Relaxed surfaces of LiCaAsO4 (Cmcm)

Miller indices refer to the conventional cell with roughly a = 6.0 Å, b = 9.1 Å, c = 6.7 Å. A slab's termination, or an adsorbate's site, needn't be the most stable one. Unless it was free, the lattice is the bulk crystal's, which may come from another functional.

A (010) slab (6 As, 6 Ca, 6 Li and 24 O atoms), relaxed in r2SCAN:
42
Lattice="5.9869 0 0 0 6.5574 0 0 0 28.4441" pbc="T T F"
O 0 3.475 7.649
O 0 6.361 7.649
Li 0 1.639 8.102
As 0 4.918 8.456
O 1.354 4.918 9.571
O 4.633 4.918 9.571
Ca 2.993 3.314 9.819
Ca 2.993 6.522 9.819
O 1.371 1.639 9.919
O 4.616 1.639 9.919
As 0 1.639 10.951
Li 0 4.918 11.101
O 0 0.247 11.894
O 0 3.032 11.894
O 2.993 3.516 12.064
O 2.993 6.32 12.064
Li 2.993 1.639 12.802
As 2.993 4.918 12.983
O 1.662 4.918 14.051
O 4.325 4.918 14.051
Ca 0 0 14.222
Ca 0 3.279 14.222
O 1.662 1.639 14.393
O 4.325 1.639 14.393
As 2.993 1.639 15.461
Li 2.993 4.918 15.642
O 2.993 0.237 16.38
O 2.993 3.041 16.38
O 0 3.526 16.55
O 0 6.31 16.55
Li 0 1.639 17.343
As 0 4.918 17.493
O 1.371 4.918 18.525
O 4.616 4.918 18.525
Ca 2.993 0.035 18.626
Ca 2.993 3.244 18.626
O 1.354 1.639 18.873
O 4.633 1.639 18.873
As 0 1.639 19.988
Li 0 4.918 20.342
O 0 0.196 20.795
O 0 3.083 20.795

A (112) slab (8 As, 8 Ca, 8 Li and 32 O atoms), relaxed in r2SCAN:
56
Lattice="5.4176 0 0 -1.1986 11.9415 0 0 0 26.9065" pbc="T T F"
O 0.641 0.413 8.454
O 3.477 2.005 8.596
O -0.377 8.041 8.993
As 4.92 1.393 9.245
O 3.266 5.883 9.169
Li 1.623 7.444 9.24
Ca 2.212 3.841 9.262
Ca 4.194 10.161 9.336
Li 2.375 0.765 9.866
O 0.317 2.715 9.924
As 4.569 6.685 9.9
O 0.617 5.802 10.006
O 2.219 9.236 10.074
O 4.294 0.2 10.314
O -0.105 10.084 11.317
O 3.972 7.096 11.423
O 2.885 3.695 11.46
Li 5 3.535 11.632
As 1.492 9.526 11.571
O 1.878 1.142 11.806
Ca 2.051 5.841 11.964
Ca 4.173 11.861 12.311
O 1.271 8.056 12.411
As 2.72 2.377 12.564
Li -0.694 8.363 12.596
O 2.278 10.568 12.614
O 4.354 1.971 12.855
O 0.143 4.912 12.928
O 1.966 2.859 13.978
O 3.173 5.8 14.051
As 4.807 5.394 14.343
O 4.051 9.144 14.293
Li 1.605 11.349 14.31
O -0.36 11.657 14.496
Ca 2.155 7.852 14.595
Ca 0.059 1.93 14.943
O 0.232 6.629 15.1
Li 2.527 4.236 15.274
As -0.581 10.186 15.336
O 4.642 4.076 15.447
O 3.555 0.675 15.484
O 1.016 9.629 15.59
O 3.233 7.572 16.592
O 4.109 10.477 16.833
O 1.493 1.969 16.901
As 2.958 1.086 17.007
O 1.792 5.056 16.983
Li -0.266 7.006 17.041
Ca -0.103 3.93 17.645
Ca 2.135 9.552 17.571
Li 0.487 0.327 17.667
O 4.261 1.888 17.738
As 2.607 6.379 17.661
O 1.288 11.672 17.914
O 4.05 5.766 18.31
O 1.469 7.359 18.453

A (011) slab (8 As, 8 Ca, 8 Li and 32 O atoms), relaxed in r2SCAN with the first 20 atoms held:
56
Lattice="5.9869 0 0 0 11.1604 0 0 0 27.2824" pbc="T T F"
As 2.993 7.238 11.738
Li 0 1.554 11.813
Ca 2.993 3.654 12.315
Ca 0 9.234 12.315
Li 0 5.753 12.816
As 2.993 0.069 12.891
O 2.993 7.313 13.408
O 2.993 1.634 13.48
O 1.667 10.361 13.522
O 4.32 10.361 13.522
O 0 2.019 13.802
O 1.326 4.453 13.76
O 4.661 4.453 13.76
O 0 7.501 13.874
As 0 3.584 14.391
Li 2.993 9.061 14.466
Ca 0 0 14.968
Ca 2.993 5.58 14.968
Li 2.993 2.099 15.469
As 0 7.576 15.544
Li 0 1.942 7.901
O 1.306 0.586 8.521
O 4.681 0.586 8.521
O 0 3.7 8.573
O 0 9.249 8.788
As 0 10.883 9.186
Ca 2.993 1.574 9.634
Ca 0 7.225 9.691
As 0 3.727 10.243
Li 2.993 9.493 10.356
O 1.341 2.845 10.854
O 4.646 2.845 10.854
O 0 5.3 10.86
O 0 11.017 10.875
O 1.672 8.111 11.048
O 4.315 8.111 11.048
O 2.993 5.676 11.199
O 2.993 11.142 11.219
O 0 3.672 16.064
O 0 9.138 16.083
O 1.322 6.703 16.235
O 4.665 6.703 16.235
O 1.653 0.808 16.428
O 4.334 0.808 16.428
O 2.993 3.797 16.408
O 2.993 9.515 16.422
Li 0 5.321 16.927
As 2.993 11.087 17.04
Ca 0 2.08 17.649
Ca 2.993 7.59 17.591
As 2.993 3.932 18.096
O 2.993 5.565 18.495
O 2.993 11.115 18.709
O 1.687 3.068 18.761
O 4.3 3.068 18.761
Li 2.993 1.712 19.381

A (001) slab (8 As, 8 Ca, 8 Li and 32 O atoms), relaxed in r2SCAN with the first 22 atoms held:
56
Lattice="5.4176 0 0 -1.1986 9.98 0 0 0 28.1347" pbc="T T F"
O 4.666 1.502 12.428
Li 2.593 1.719 12.428
As 4.827 3.2 12.428
O 3.2 3.713 12.428
O 1.358 6.492 12.428
Li -0.715 6.709 12.428
As 1.519 8.19 12.428
O -0.108 8.703 12.428
O 0.177 3.709 13.824
O 2.286 8.699 13.824
Ca 0 0 14.067
Ca 2.109 4.99 14.067
O 1.933 1.281 14.311
O 4.042 6.271 14.311
O 4.327 1.277 15.707
As 2.7 1.79 15.707
Li 4.934 3.271 15.707
O 2.861 3.488 15.707
O 1.019 6.267 15.707
As -0.608 6.78 15.707
Li 1.626 8.261 15.707
O -0.447 8.478 15.707
Ca -1.043 9.584 7.644
O 1.69 1.143 7.89
O 3.401 7.482 8.134
O 0.279 5.707 8.779
O 4.117 0.619 8.954
As 2.711 1.609 9.15
O 3.118 3.25 9.132
As -0.811 6.914 9.21
Li 4.849 3.993 9.306
O 0.026 8.425 9.349
Li 1.943 8.389 9.332
O 1.991 1.266 10.631
Ca 2.071 4.905 10.584
O 3.878 6.35 10.623
Ca 0.069 0.037 10.826
O 0.193 3.717 11.038
O 2.386 8.737 11.109
O 3.942 6.233 17.026
O 1.916 1.273 17.097
Ca 2.041 4.953 17.309
O 0.119 3.724 17.504
O 2.45 8.62 17.512
Ca 0.039 0.085 17.551
Li 2.678 0.997 18.829
O 0.885 6.545 18.786
Li 4.385 6.581 18.803
As 1.722 8.056 18.925
O 4.409 1.74 19.003
As 4.816 3.381 18.985
O 3.41 4.371 19.18
O 0.632 9.263 19.356
O 2.927 7.488 20
O 0.419 3.847 20.245
Ca 1.954 5.386 20.491

A (010) slab (10 As, 10 Ca, 10 Li and 40 O atoms), relaxed in r2SCAN with the first 26 atoms held:
70
Lattice="5.9869 0 0 0 6.5574 0 0 0 37.475" pbc="T T F"
O 1.667 1.639 14.425
O 4.32 1.639 14.425
As 2.993 1.639 15.498
Li 2.993 4.918 15.626
O 2.993 0.243 16.419
O 2.993 3.035 16.419
O 0 3.522 16.541
O 0 6.314 16.541
Li 0 1.639 17.333
As 0 4.918 17.461
O 1.326 4.918 18.535
O 4.661 4.918 18.535
Ca 2.993 0 18.737
Ca 2.993 3.279 18.737
O 1.326 1.639 18.94
O 4.661 1.639 18.94
As 0 1.639 20.014
Li 0 4.918 20.142
O 0 0.243 20.934
O 0 3.035 20.934
O 2.993 3.522 21.056
O 2.993 6.314 21.056
Li 2.993 1.639 21.849
As 2.993 4.918 21.977
O 1.667 4.918 23.05
O 4.32 4.918 23.05
O 0 3.475 7.651
O 0 6.361 7.651
Li 0 1.639 8.101
As 0 4.918 8.457
O 1.354 4.918 9.572
O 4.633 4.918 9.572
Ca 2.993 3.313 9.822
Ca 2.993 6.523 9.822
O 1.371 1.639 9.914
O 4.616 1.639 9.914
As 0 1.639 10.946
Li 0 4.918 11.099
O 0 0.248 11.89
O 0 3.031 11.89
O 2.993 3.514 12.068
O 2.993 6.322 12.068
Li 2.993 1.639 12.834
As 2.993 4.918 12.984
O 1.66 4.918 14.051
O 4.326 4.918 14.051
Ca 0 0.007 14.216
Ca 0 3.272 14.216
Ca 0 3.285 23.259
Ca 0 6.551 23.259
O 1.66 1.639 23.424
O 4.326 1.639 23.424
As 2.993 1.639 24.491
Li 2.993 4.918 24.641
O 2.993 0.235 25.407
O 2.993 3.044 25.407
O 0 3.527 25.585
O 0 6.309 25.585
Li 0 1.639 26.376
As 0 4.918 26.529
O 1.371 4.918 27.561
O 4.616 4.918 27.561
Ca 2.993 0.034 27.653
Ca 2.993 3.244 27.653
O 1.354 1.639 27.903
O 4.633 1.639 27.903
As 0 1.639 29.018
Li 0 4.918 29.374
O 0 0.196 29.824
O 0 3.083 29.824

A (011) slab (12 As, 12 Ca, 12 Li and 48 O atoms), relaxed in r2SCAN with the first 36 atoms held:
84
Lattice="5.9869 0 0 0 11.1604 0 0 0 32.5885" pbc="T T F"
O 2.993 7.313 13.408
O 2.993 1.634 13.48
O 1.667 10.361 13.522
O 4.32 10.361 13.522
O 0 2.019 13.802
O 1.326 4.453 13.76
O 4.661 4.453 13.76
O 0 7.501 13.874
As 0 3.584 14.391
Li 2.993 9.061 14.466
Ca 0 0 14.968
Ca 2.993 5.58 14.968
Li 2.993 2.099 15.469
As 0 7.576 15.544
O 0 3.66 16.061
O 0 9.141 16.133
O 1.326 6.708 16.175
O 4.661 6.708 16.175
O 1.667 0.799 16.414
O 4.32 0.799 16.414
O 2.993 3.847 16.527
O 2.993 9.526 16.455
As 2.993 11.091 17.044
Li 0 5.407 17.119
Ca 0 1.926 17.621
Ca 2.993 7.507 17.621
Li 0 9.606 18.122
As 2.993 3.922 18.198
O 2.993 0.006 18.714
O 1.667 3.054 18.828
O 4.32 3.054 18.828
O 2.993 5.487 18.786
O 0 5.872 19.108
O 1.326 8.306 19.067
O 4.661 8.306 19.067
O 0 0.193 19.18
Li 0 1.925 7.886
O 1.305 0.567 8.507
O 4.682 0.567 8.507
O 0 3.686 8.554
O 0 9.234 8.807
As 0 10.872 9.184
Ca 2.993 1.536 9.624
Ca 0 7.201 9.691
As 0 3.709 10.224
Li 2.993 9.459 10.393
O 1.34 2.824 10.832
O 4.647 2.824 10.832
O 0 5.275 10.855
O 0 11.025 10.872
O 1.672 8.066 11.051
O 4.315 8.066 11.051
O 2.993 5.633 11.18
O 2.993 11.128 11.234
As 2.993 7.183 11.739
Li 0 1.571 11.824
Ca 2.993 3.64 12.261
Ca 0 9.235 12.294
Li 0 5.736 12.834
As 2.993 0.074 12.908
As 0 7.433 19.68
Li 2.993 1.771 19.755
Ca 0 3.866 20.328
Ca 2.993 9.432 20.295
As 0 0.323 20.85
Li 2.993 5.936 20.764
O 0 1.874 21.409
O 0 7.539 21.355
O 1.321 10.601 21.538
O 4.666 10.601 21.538
O 2.993 2.232 21.734
O 2.993 7.642 21.717
O 1.654 4.682 21.756
O 4.333 4.682 21.756
Li 0 9.208 22.196
As 2.993 3.797 22.365
Ca 2.993 0.306 22.898
Ca 0 5.971 22.964
As 2.993 7.795 23.404
O 2.993 9.433 23.781
O 2.993 3.821 24.034
O 1.689 6.94 24.082
O 4.298 6.94 24.082
Li 2.993 5.582 24.703

A (010) slab with H added as an adsorbate (4 As, 4 Ca, 1 H, 4 Li and 16 O atoms), relaxed in RPBE with the first 18 atoms held:
29
Lattice="6.1011 0 0 0 6.7433 0 0 0 24.1611" pbc="T T F"
O 0 3.589 6.337
O 0 6.526 6.337
Li 0 1.686 6.751
As 0 5.057 7.156
O 1.385 5.057 8.312
O 4.716 5.057 8.312
O 1.412 1.686 8.671
O 4.689 1.686 8.671
Ca 3.051 3.427 8.701
Ca 3.051 6.687 8.701
As 0 1.686 9.693
Li 0 5.057 9.819
O 0 0.269 10.655
O 0 3.103 10.655
O 3.051 3.64 11.006
O 3.051 6.475 11.006
Li 3.051 1.686 11.842
As 3.051 5.057 11.968
Ca 6.016 3.357 12.883
O 1.634 5.024 12.975
O 4.451 5.078 12.987
Ca 0.01 0.036 13.208
O 1.635 1.79 13.293
O 4.367 1.72 13.506
As 2.896 1.785 14.555
Li 2.154 4.965 14.969
O 0.895 6.307 15.314
O 2.83 3.239 15.423
H 0.59 6.582 16.19

A (010) slab with H added as an adsorbate (4 As, 4 Ca, 1 H, 4 Li and 16 O atoms, net moment 1 μB), relaxed in RPBE with the first 18 atoms held:
29
Lattice="6.1011 0 0 0 6.7433 0 0 0 24.1611" pbc="T T F"
O 0 3.589 6.337
O 0 6.526 6.337
Li 0 1.686 6.751
As 0 5.057 7.156
O 1.385 5.057 8.312
O 4.716 5.057 8.312
O 1.412 1.686 8.671
O 4.689 1.686 8.671
Ca 3.051 3.427 8.701
Ca 3.051 6.687 8.701
As 0 1.686 9.693
Li 0 5.057 9.819
O 0 0.269 10.655
O 0 3.103 10.655
O 3.051 3.64 11.006
O 3.051 6.475 11.006
Li 3.051 1.686 11.842
As 3.051 5.057 11.968
Ca 6.034 3.388 12.911
O 1.654 5.03 12.991
O 4.462 5.07 12.955
Ca 6.084 0.006 13.232
O 1.651 1.777 13.409
O 4.389 1.743 13.497
As 2.98 1.855 14.581
Li 1.997 4.891 15.015
O 0.448 5.852 15.262
O 2.961 3.3 15.456
H 6.045 5.903 16.085

A (010) slab with H added as an adsorbate (4 As, 4 Ca, 1 H, 4 Li and 16 O atoms, net moment 1 μB), relaxed in RPBE with the first 18 atoms held:
29
Lattice="6.1011 0 0 0 6.7433 0 0 0 24.1611" pbc="T T F"
O 0 3.589 6.337
O 0 6.526 6.337
Li 0 1.686 6.751
As 0 5.057 7.156
O 1.385 5.057 8.312
O 4.716 5.057 8.312
O 1.412 1.686 8.671
O 4.689 1.686 8.671
Ca 3.051 3.427 8.701
Ca 3.051 6.687 8.701
As 0 1.686 9.693
Li 0 5.057 9.819
O 0 0.269 10.655
O 0 3.103 10.655
O 3.051 3.64 11.006
O 3.051 6.475 11.006
Li 3.051 1.686 11.842
As 3.051 5.057 11.968
Ca 0.101 0.094 12.957
O 1.61 5.039 12.973
Ca 6.088 3.354 13.111
O 1.679 1.693 13.346
O 4.417 1.701 13.426
O 5.059 5.162 13.994
As 3.015 1.627 14.534
H 4.528 5.729 14.594
Li 2.643 4.898 15.061
O 3.019 0.094 15.263
O 2.877 3.024 15.457

A (010) slab with H added as an adsorbate (4 As, 4 Ca, 1 H, 4 Li and 16 O atoms, net moment 1 μB), relaxed in RPBE with the first 18 atoms held:
29
Lattice="6.1011 0 0 0 6.7433 0 0 0 24.1611" pbc="T T F"
O 0 3.589 6.337
O 0 6.526 6.337
Li 0 1.686 6.751
As 0 5.057 7.156
O 1.385 5.057 8.312
O 4.716 5.057 8.312
O 1.412 1.686 8.671
O 4.689 1.686 8.671
Ca 3.051 3.427 8.701
Ca 3.051 6.687 8.701
As 0 1.686 9.693
Li 0 5.057 9.819
O 0 0.269 10.655
O 0 3.103 10.655
O 3.051 3.64 11.006
O 3.051 6.475 11.006
Li 3.051 1.686 11.842
As 3.051 5.057 11.968
Ca 6.051 0.011 12.909
Ca 6.051 3.359 12.909
O 1.651 5.057 13.013
O 4.454 5.057 12.978
O 1.581 1.685 13.212
O 4.563 1.685 13.248
H 4.16 1.687 14.128
As 1.679 1.684 14.973
Li 1.58 5.057 15.085
O 0.904 0.185 15.388
O 0.904 3.183 15.388

A (010) slab (4 As, 4 Ca, 4 Li and 16 O atoms), relaxed in RPBE with the first 18 atoms held:
28
Lattice="6.1011 0 0 0 6.7433 0 0 0 24.1611" pbc="T T F"
O 0 3.589 6.337
O 0 6.526 6.337
Li 0 1.686 6.751
As 0 5.057 7.156
O 1.385 5.057 8.312
O 4.716 5.057 8.312
O 1.412 1.686 8.671
O 4.689 1.686 8.671
Ca 3.051 3.427 8.701
Ca 3.051 6.687 8.701
As 0 1.686 9.693
Li 0 5.057 9.819
O 0 0.269 10.655
O 0 3.103 10.655
O 3.051 3.64 11.006
O 3.051 6.475 11.006
Li 3.051 1.686 11.842
As 3.051 5.057 11.968
Ca 6.1 0.056 12.96
Ca 0 3.316 12.96
O 1.638 5.058 12.99
O 4.462 5.057 12.991
O 4.434 1.687 13.348
O 1.665 1.686 13.35
As 3.05 1.686 14.506
Li 3.054 5.057 14.904
O 3.052 0.217 15.322
O 3.051 3.155 15.324

A (010) slab with H2O added as an adsorbate (4 As, 4 Ca, 2 H, 4 Li and 17 O atoms), relaxed in r2SCAN with the first 10 atoms held:
31
Lattice="5.9727 0 0 0 6.5523 0 0 0 23.9181" pbc="T T F"
O 0.013 3.474 6.352
O 0.01 6.352 6.351
Li 0.009 1.637 6.73
As 0.008 4.914 7.16
O 1.358 4.915 8.286
O 4.63 4.912 8.283
O 1.386 1.638 8.604
O 4.601 1.637 8.593
Ca 2.994 3.321 8.607
Ca 2.993 6.506 8.615
As 0.004 1.639 9.61
Li 0.007 4.922 9.787
O 5.972 0.254 10.565
O 5.972 3.032 10.561
O 2.993 3.476 10.863
O 2.986 6.27 10.86
Li 2.983 1.599 11.644
As 2.983 4.874 11.796
Ca 5.965 3.218 12.827
O 1.618 4.876 12.817
O 4.339 4.885 12.83
Ca 5.964 0.007 12.866
O 1.64 1.619 13.159
O 4.317 1.625 13.178
As 2.97 1.644 14.285
Li 2.98 4.895 14.588
O 2.964 3.074 15.112
O 2.951 0.215 15.157
O 0.033 6.161 15.218
H 0.848 6.458 15.657
H 5.235 6.467 15.718

A (010) slab with H2O added as an adsorbate (4 As, 4 Ca, 2 H, 4 Li and 17 O atoms), relaxed in r2SCAN with the first 10 atoms held:
31
Lattice="5.9727 0 0 0 6.5523 0 0 0 23.9181" pbc="T T F"
O 0.013 3.474 6.352
O 0.01 6.352 6.351
Li 0.009 1.637 6.73
As 0.008 4.914 7.16
O 1.358 4.915 8.286
O 4.63 4.912 8.283
O 1.386 1.638 8.604
O 4.601 1.637 8.593
Ca 2.994 3.321 8.607
Ca 2.993 6.506 8.615
As 0.003 1.639 9.612
Li 0.007 4.929 9.786
O 0 0.258 10.572
O -0.001 3.036 10.556
O 3.005 3.494 10.859
O 2.993 6.291 10.86
Li 2.965 1.616 11.634
As 2.969 4.892 11.791
Ca 5.944 3.232 12.82
O 1.591 4.888 12.786
Ca 5.941 0.019 12.889
O 4.308 4.897 12.851
O 1.622 1.652 13.142
O 4.3 1.628 13.186
As 2.945 1.665 14.275
Li 3.032 4.893 14.578
O 2.874 0.219 15.122
O 2.957 3.081 15.126
O 0.31 6.095 15.192
H 1.25 6.389 15.354
H 5.753 6.341 15.956

A (010) slab with H2O added as an adsorbate (4 As, 4 Ca, 2 H, 4 Li and 17 O atoms), relaxed in r2SCAN with the first 10 atoms held:
31
Lattice="5.9727 0 0 0 6.5523 0 0 0 23.9181" pbc="T T F"
O 0.013 3.474 6.352
O 0.01 6.352 6.351
Li 0.009 1.637 6.73
As 0.008 4.914 7.16
O 1.358 4.915 8.286
O 4.63 4.912 8.283
O 1.386 1.638 8.604
O 4.601 1.637 8.593
Ca 2.994 3.321 8.607
Ca 2.993 6.506 8.615
As 0.003 1.638 9.612
Li 0.006 4.903 9.786
O -0.001 0.243 10.56
O 5.971 3.022 10.569
O 2.994 3.544 10.856
O 3 6.341 10.862
Li 2.963 1.667 11.635
As 2.97 4.94 11.79
Ca 5.943 0.045 12.825
O 1.595 4.94 12.792
O 4.31 4.937 12.848
Ca 5.941 3.262 12.882
O 1.62 1.629 13.138
O 4.298 1.657 13.189
As 2.94 1.62 14.273
Li 3 4.942 14.572
O 2.945 0.201 15.119
O 2.864 3.06 15.13
O 0.283 3.704 15.197
H 1.216 3.415 15.396
H 5.69 3.454 15.932

A (010) slab with NH3 added as an adsorbate (4 As, 4 Ca, 3 H, 4 Li, 1 N and 16 O atoms), relaxed in r2SCAN with the first 10 atoms held:
32
Lattice="5.9727 0 0 0 6.5523 0 0 0 23.9181" pbc="T T F"
O 0.013 3.474 6.352
O 0.01 6.352 6.351
Li 0.009 1.637 6.73
As 0.008 4.914 7.16
O 1.358 4.915 8.286
O 4.63 4.912 8.283
O 1.386 1.638 8.604
O 4.601 1.637 8.593
Ca 2.994 3.321 8.607
Ca 2.993 6.506 8.615
As 0.004 1.648 9.611
Li 0.006 4.946 9.789
O 5.972 3.063 10.528
O 0 0.285 10.599
O 2.992 3.451 10.867
O 2.982 6.252 10.853
Li 2.979 1.575 11.658
As 2.983 4.856 11.79
Ca 5.963 3.201 12.769
O 1.621 4.864 12.815
O 4.338 4.874 12.824
Ca 5.968 6.538 12.946
O 1.635 1.626 13.187
O 4.323 1.627 13.188
As 2.979 1.658 14.3
Li 2.989 4.922 14.562
O 2.991 3.096 15.123
O 2.963 0.232 15.163
N 5.966 6.01 15.419
H 5.963 5.087 15.842
H 0.834 6.468 15.771
H 5.141 6.482 15.787

A (010) slab with NH3 added as an adsorbate (4 As, 4 Ca, 3 H, 4 Li, 1 N and 16 O atoms), relaxed in r2SCAN with the first 10 atoms held:
32
Lattice="5.9727 0 0 0 6.5523 0 0 0 23.9181" pbc="T T F"
O 0.013 3.474 6.352
O 0.01 6.352 6.351
Li 0.009 1.637 6.73
As 0.008 4.914 7.16
O 1.358 4.915 8.286
O 4.63 4.912 8.283
O 1.386 1.638 8.604
O 4.601 1.637 8.593
Ca 2.994 3.321 8.607
Ca 2.993 6.506 8.615
As 0.004 1.629 9.61
Li 0.006 4.876 9.785
O 5.971 0.214 10.528
O 0.003 2.992 10.599
O 2.991 3.547 10.854
O 2.987 6.348 10.869
Li 2.988 1.675 11.656
As 2.988 4.942 11.791
Ca 0.004 0.049 12.767
O 1.631 4.934 12.821
O 4.346 4.935 12.821
Ca 0.001 3.266 12.942
O 1.643 1.625 13.19
O 4.332 1.625 13.187
As 2.989 1.593 14.3
Li 3.002 4.88 14.557
O 2.996 0.155 15.123
O 2.992 3.019 15.165
N 0.01 3.799 15.424
H 0.85 3.337 15.774
H 5.158 3.326 15.79
H 0.008 4.719 15.853

A (010) slab (4 As, 4 Ca, 4 Li and 16 O atoms), relaxed in r2SCAN with the first 10 atoms held:
28
Lattice="5.9727 0 0 0 6.5523 0 0 0 23.9181" pbc="T T F"
O 0.013 3.474 6.352
O 0.01 6.352 6.351
Li 0.009 1.637 6.73
As 0.008 4.914 7.16
O 1.358 4.915 8.286
O 4.63 4.912 8.283
O 1.386 1.638 8.604
O 4.601 1.637 8.593
Ca 2.994 3.321 8.607
Ca 2.993 6.506 8.615
As 0.004 1.637 9.605
Li 0.007 4.913 9.781
O 0 0.244 10.55
O 0.001 3.028 10.552
O 2.987 3.516 10.867
O 2.987 6.301 10.87
Li 2.986 1.632 11.639
As 2.988 4.907 11.814
Ca 0.002 0.04 12.807
Ca 0.002 3.224 12.811
O 1.611 4.908 12.823
O 4.369 4.907 12.818
O 1.637 1.632 13.133
O 4.336 1.631 13.134
As 2.986 1.631 14.259
Li 2.981 4.907 14.68
O 2.984 0.193 15.069
O 2.985 3.07 15.068
